Relaxed structures: Sr2Pt4Si3

In Sr2Pt4Si3, every Pt atom was replaced by Ni, Pd or Ag. Each began in the structure of Sr2Pt4Si3, and the atoms and the lattice relaxed within its symmetry.

Sr2Pt4Si3 (I-4m2), relaxed in PBEsol (VASP):
{"group": "I-4m2", "cell": {"a": 4.14, "c": 20.054}, "sites": [["Pt", "4e", 0, 0, 0.3097], ["Pt", "4f", 0, 0.5, 0.5003], ["Si", "2c", 0, 0.5, 0.25], ["Si", "4e", 0, 0, 0.429], ["Sr", "4e", 0, 0, 0.1304]]}

Sr2Ni4Si3 (I-4m2), spin-polarized, relaxed in PBEsol (VASP):
{"group": "I-4m2", "cell": {"a": 4.033, "c": 18.984}, "sites": [["Ni", "4e", 0, 0, 0.3085], ["Ni", "4f", 0, 0.5, 0.0004], ["Si", "2c", 0, 0.5, 0.25], ["Si", "4e", 0, 0, 0.4339], ["Sr", "4e", 0, 0, 0.1294]]}

Sr2Pd4Si3 (I-4m2), relaxed in PBEsol (VASP):
{"group": "I-4m2", "cell": {"a": 4.281, "c": 19.169}, "sites": [["Pd", "4e", 0, 0, 0.3059], ["Pd", "4f", 0, 0.5, 0.5021], ["Si", "2c", 0, 0.5, 0.25], ["Si", "4e", 0, 0, 0.4319], ["Sr", "4e", 0, 0, 0.1278]]}

Sr2Ag4Si3 (I-4m2), relaxed in PBEsol (VASP):
{"group": "I-4m2", "cell": {"a": 4.376, "c": 20.189}, "sites": [["Ag", "4e", 0, 0, 0.305], ["Ag", "4f", 0, 0.5, 0.5001], ["Si", "2c", 0, 0.5, 0.25], ["Si", "4e", 0, 0, 0.4311], ["Sr", "4e", 0, 0, 0.1314]]}

Sr2Ni4Si3 (I-4m2), held on the lattice of Sr2Pt4Si3, spin-polarized, relaxed in r2SCAN (VASP):
{"group": "I-4m2", "cell": {"a": 4.179, "c": 20.105}, "sites": [["Ni", "4e", 0, 0, 0.3083], ["Ni", "4f", 0, 0.5, 0.0006], ["Si", "2c", 0, 0.5, 0.25], ["Si", "4e", 0, 0, 0.437], ["Sr", "4e", 0, 0, 0.1291]]}

Sr2Ni4Si3 (I-4m2), held on the lattice of Sr2Pt4Si3, spin-polarized, relaxed in PBEsol (VASP):
{"group": "I-4m2", "cell": {"a": 4.14, "c": 20.055}, "sites": [["Ni", "4e", 0, 0, 0.3094], ["Ni", "4f", 0, 0.5, 0.0006], ["Si", "2c", 0, 0.5, 0.25], ["Si", "4e", 0, 0, 0.4368], ["Sr", "4e", 0, 0, 0.1288]]}
